Relaxed surfaces of Mg4PtIr6As6 (Im-3m)

Miller indices refer to the conventional cell with roughly a = 8.2 Å. A slab's termination, or an adsorbate's site, needn't be the most stable one. Unless it was free, the lattice is the bulk crystal's, which may come from another functional.

A (111) slab (30 As, 30 Ir, 20 Mg and 5 Pt atoms), relaxed in r2SCAN with the first 31 atoms held:
85
Lattice="11.5581 0 0 5.7791 10.0096 0 0 0 25.261" pbc="T T F"
Pt 0 0 11.023
As 5.779 1.21 11.879
As 3.937 4.4 11.879
As 7.621 4.4 11.879
Mg 2.89 1.668 12.203
Mg 8.669 1.668 12.203
Ir 10.113 4.171 12.203
Ir 13.003 4.171 12.203
Mg 5.779 6.673 12.203
Ir 8.669 6.673 12.203
Mg 11.558 6.673 12.203
Ir 14.448 6.673 12.203
Ir 10.113 9.175 12.203
Ir 13.003 9.175 12.203
As 11.558 2.127 12.527
As 7.621 8.946 12.527
As 15.495 8.946 12.527
Pt 5.779 3.337 13.382
As 11.558 4.546 14.238
As 9.716 7.736 14.238
As 13.4 7.736 14.238
Mg 0 0 14.562
Ir 2.89 0 14.562
Mg 5.779 0 14.562
Ir 8.669 0 14.562
Ir 1.445 2.502 14.562
Ir 10.113 2.502 14.562
Mg 2.89 5.005 14.562
Mg 8.669 5.005 14.562
Ir 4.334 7.507 14.562
Ir 7.224 7.507 14.562
As 11.558 4.442 7.074
As 9.626 7.788 7.074
As 13.49 7.788 7.074
Mg 0 0 7.171
As 3.854 2.225 7.601
As 7.704 2.225 7.601
As 5.779 5.559 7.601
Mg 5.779 0.019 7.664
Ir 10.175 2.557 7.674
Ir 12.941 2.557 7.674
Mg 2.906 4.995 7.664
Mg 8.652 4.995 7.664
Ir 7.303 7.534 7.674
Ir 15.814 7.534 7.674
Ir 8.685 9.928 7.674
Ir 14.431 9.928 7.674
Pt 11.558 6.673 8.68
Mg 5.779 3.337 9.466
As 1.838 1.061 9.558
As 9.72 1.061 9.558
As 5.779 7.887 9.558
Ir 4.329 0.882 9.89
Ir 7.229 0.882 9.89
Ir 2.929 3.308 9.89
Ir 8.629 3.308 9.89
Mg 11.558 3.438 9.859
Ir 4.378 5.819 9.89
Ir 7.18 5.819 9.89
Mg 8.757 8.291 9.859
Mg 14.36 8.291 9.859
As 9.715 5.609 10.187
As 13.402 5.609 10.187
As 11.558 8.802 10.187
As 3.942 2.276 14.863
As 7.616 2.276 14.863
As 5.779 5.457 14.863
Pt 11.558 6.673 15.734
Ir 4.416 0.774 16.774
Ir 7.142 0.774 16.774
As 1.988 1.148 16.784
As 9.57 1.148 16.784
Mg 11.558 3.246 16.819
Ir 2.878 3.438 16.774
Ir 8.68 3.438 16.774
Ir 4.241 5.798 16.774
Ir 7.317 5.798 16.774
As 5.779 7.714 16.784
Mg 8.59 8.386 16.819
Mg 14.526 8.386 16.819
Mg 5.779 3.337 17.29
As 9.653 5.573 17.346
As 13.464 5.573 17.346
As 11.558 8.874 17.346
Pt 0 0 17.42

A (211) slab (24 As, 24 Ir, 16 Mg and 4 Pt atoms), relaxed in r2SCAN:
68
Lattice="7.0779 0 0 0 11.5581 0 0 0 27.6662" pbc="T T F"
Mg 5.732 2.512 7.395
As 6.346 11.391 7.524
As 1.461 3.865 7.72
As 1.425 7.747 7.795
Ir 1.098 1.539 8.22
Ir 1.207 10.085 8.321
Mg 3.559 0.028 8.441
Ir 3.474 2.981 8.799
Mg 3.261 5.796 8.9
Pt 0.118 5.801 8.992
Ir 3.359 8.586 8.964
As 5.54 7.657 9.667
Ir 5.815 10.159 9.68
Ir 5.829 1.408 9.775
As 5.53 4.009 9.776
As 0.826 0.049 10.136
Mg 1.1 3.059 10.47
Mg 1.083 8.545 10.536
As 3.806 1.862 11.068
As 1.549 5.794 11.058
As 3.853 9.723 11.112
Ir 3.596 4.354 11.366
Ir 3.622 7.208 11.402
Mg 5.968 5.814 12.007
Ir 5.922 2.937 12.133
Ir 5.918 8.648 12.136
Pt 2.34 0.011 12.191
Mg 5.845 11.545 12.165
Ir 1.219 4.333 13.042
Ir 1.204 7.23 13.063
As 0.849 1.843 13.243
As 0.845 9.733 13.247
As 3.27 5.788 13.406
Mg 3.548 2.894 13.824
Mg 3.53 8.673 13.842
As 3.807 0.009 14.26
As 6.233 3.954 14.419
As 6.229 7.622 14.423
Ir 5.873 1.451 14.603
Ir 5.858 10.112 14.624
Ir 1.16 2.869 15.53
Mg 1.233 5.766 15.501
Pt 4.738 5.79 15.475
Ir 1.156 8.716 15.533
Mg 1.11 0.035 15.659
Ir 3.456 1.429 16.264
Ir 3.482 10.133 16.3
As 5.529 0.015 16.609
As 3.225 3.944 16.555
As 3.272 7.641 16.599
Mg 5.995 2.766 17.13
Mg 5.978 8.839 17.196
As 6.252 5.828 17.53
Ir 1.249 7.188 17.891
As 1.548 9.789 17.89
As 1.538 1.878 17.999
Ir 1.263 4.38 17.986
Pt 6.96 0.022 18.674
Ir 3.719 2.807 18.703
Mg 3.817 0.017 18.767
Ir 3.604 8.76 18.868
Mg 3.519 5.807 19.225
Ir 5.871 4.305 19.345
Ir 5.98 7.318 19.446
As 5.653 1.968 19.871
As 5.617 9.644 19.946
As 0.732 5.611 20.142
Mg 1.346 8.291 20.271

A (321) slab (30 As, 30 Ir, 20 Mg and 5 Pt atoms), relaxed in r2SCAN with the first 33 atoms held:
85
Lattice="7.0779 0 0 -2.3593 17.6553 0 0 0 26.0334" pbc="T T F"
As 6.222 0.749 10.928
Ir 1.18 9.143 11.078
Ir -1.18 13.557 11.078
As 3.863 4.642 11.529
Ir 5.898 3.153 11.624
Mg 3.539 7.567 11.624
Ir 1.18 11.98 11.624
Mg -1.18 16.394 11.624
Pt 2.359 16.394 11.624
As 3.215 10.491 11.72
Ir 1.18 1.576 12.17
Ir 5.898 5.99 12.17
As 0.855 14.385 12.321
As -0.855 8.481 12.416
Mg 1.18 4.414 12.717
Mg 3.539 13.242 12.717
As 3.215 0.347 13.017
As -0.855 12.098 13.113
Ir 3.539 2.837 13.263
Ir 1.18 7.251 13.263
As 3.863 15.992 13.713
Mg 5.898 1.261 13.809
Ir 3.539 5.675 13.809
Mg 1.18 10.089 13.809
Pt 4.719 10.089 13.809
Ir -1.18 14.503 13.809
As 5.574 4.185 13.904
Ir 1.18 12.926 14.355
Ir -1.18 17.34 14.355
As 3.215 8.079 14.505
As 1.504 2.176 14.601
Mg 5.898 6.936 14.901
Mg 1.18 15.764 14.901
As -0.739 17.152 7.063
Mg 1.012 2.184 7.385
Ir 1.328 15.844 7.667
Mg 3.622 17.286 7.94
Ir 3.437 1.045 8.026
As 3.814 3.397 7.977
Ir 3.328 14.492 8.139
As -1.701 13.032 8.432
Mg 1.166 8.214 8.613
As 3.901 7.12 8.651
Ir 5.838 2.358 8.85
Ir -1.193 15.5 9.034
As 1.673 10.919 9.209
Mg 0.977 13.601 9.21
Ir 1.102 0.618 9.481
Pt 2.472 5.068 9.514
Mg 5.689 5.059 9.46
Ir 3.561 9.297 9.582
As 0.835 16.844 9.681
Ir 5.899 7.791 9.92
As 0.797 3.133 10.034
Mg -1.087 10.679 10.046
Ir 3.601 12.287 10.072
As 3.861 14.819 10.353
Mg 3.457 2.048 10.524
As 0.846 6.597 10.787
As 3.238 11.657 15.147
Ir 3.469 14.225 15.365
As 1.563 5.736 15.48
Ir 3.48 1.015 15.591
As -0.825 9.675 15.803
Pt -0.028 3.748 15.866
Mg 3.721 3.812 15.97
Ir 1.247 8.163 15.976
Mg -1.024 12.749 16.001
As -1.571 15.608 16.039
Ir 3.514 17.063 16.154
Ir 3.72 6.55 16.451
Ir 1.262 10.943 16.457
As 5.581 1.829 16.815
Mg 1.093 0.745 16.88
As 1.655 13.322 16.944
As 5.685 5.485 17.392
Ir 5.938 7.869 17.357
Mg 3.545 9.318 17.49
Ir 3.796 12.285 17.458
As 1.384 16.982 17.461
Pt -0.01 14.89 17.671
Ir -1.137 10.743 17.895
Mg 3.711 14.947 17.955
As 0.852 9.177 18.296
As -1.365 12.994 18.77

A (110) slab (12 As, 12 Ir, 8 Mg and 2 Pt atoms), relaxed in r2SCAN with the first 15 atoms held:
34
Lattice="7.0779 0 0 -2.3593 6.6731 0 0 0 24.4334" pbc="T T F"
Ir 3.539 0 10.05
Mg 1.18 1.668 10.05
Ir -1.18 3.337 10.05
Mg 3.539 5.005 10.05
As 3.863 2.273 11.097
As 0.855 4.4 11.097
Ir 5.898 0.834 11.494
Ir -1.18 5.839 11.494
Mg 3.539 0 12.939
As 0.855 1.21 12.939
Mg -1.18 3.337 12.939
Pt 2.359 3.337 12.939
As 3.863 5.463 12.939
Ir 5.898 0.834 14.384
Ir -1.18 5.839 14.384
As 1.422 2.011 7.151
As 3.297 4.663 7.151
Mg 3.539 0 7.349
Mg -1.18 3.337 7.349
Pt 0 0 7.658
Ir 3.55 2.495 8.434
Ir 1.169 4.178 8.434
As 5.504 1.113 9.032
As -0.785 5.56 9.032
As 3.862 2.274 14.652
As 0.857 4.399 14.652
Ir 3.539 0 15.697
Ir -1.18 3.337 15.697
Mg 1.002 1.417 16.194
Mg 3.717 5.256 16.194
Ir 3.359 2.63 16.878
Ir 1.36 4.043 16.878
As 5.404 1.184 17.028
As -0.685 5.489 17.028

A (110) slab (24 As, 24 Ir, 16 Mg and 4 Pt atoms), relaxed in r2SCAN:
68
Lattice="7.0779 0 0 -2.3593 13.3462 0 0 0 25.8781" pbc="T T F"
As -0.914 11.243 7.2
As 5.685 2.136 7.301
Mg 3.515 0.004 7.456
Mg 3.42 9.974 7.49
Pt -2.337 13.344 7.71
Ir 1.091 10.872 8.556
Ir -1.249 9.391 8.726
Ir 3.782 2.383 8.754
Ir 5.913 3.994 8.83
As 0.765 5.557 8.822
As 1.606 1.327 8.941
As 4.017 7.658 8.865
As 3.103 12.196 9.051
Mg 1.22 8.209 9.592
Mg 3.492 5.07 9.696
Mg -1.279 11.87 9.933
Mg 6.03 1.531 10.025
Ir 1.256 3.426 10.145
Ir -1.135 6.694 10.121
Ir 3.436 9.931 10.163
Ir 1.121 13.309 10.189
As -1.511 8.947 11.112
As 1.41 11.004 11.106
As 3.232 2.291 11.173
As 6.245 4.452 11.161
Ir 1.175 0.869 11.505
Ir 1.192 5.88 11.501
Ir 3.542 7.478 11.478
Ir 3.535 12.468 11.499
As 6.212 1.196 12.939
Pt 4.759 3.349 12.939
Mg 1.175 3.384 12.939
As 3.235 5.446 12.939
Mg -1.166 6.74 12.939
As 1.52 7.91 12.939
Pt -0.046 9.99 12.939
Mg 3.514 9.974 12.939
As -1.516 12.139 12.939
Mg 1.176 13.286 12.939
Ir 1.175 0.869 14.373
Ir 1.192 5.88 14.377
Ir 3.542 7.478 14.4
Ir 3.535 12.468 14.379
As 3.232 2.291 14.705
As 6.245 4.452 14.717
As -1.511 8.947 14.766
As 1.41 11.004 14.772
Ir 1.256 3.426 15.733
Ir 3.436 9.931 15.715
Ir 1.121 13.309 15.689
Ir -1.135 6.694 15.757
Mg 6.03 1.531 15.853
Mg -1.279 11.87 15.946
Mg 3.492 5.07 16.182
Mg 1.22 8.209 16.287
As 3.103 12.196 16.827
As 1.606 1.327 16.937
Ir 5.913 3.994 17.048
As 4.017 7.658 17.013
Ir 3.782 2.383 17.124
As 0.765 5.557 17.056
Ir -1.249 9.391 17.152
Ir 1.091 10.872 17.322
Pt -2.337 13.344 18.168
Mg 3.515 0.004 18.422
Mg 3.42 9.974 18.388
As 5.685 2.136 18.577
As -0.914 11.243 18.678
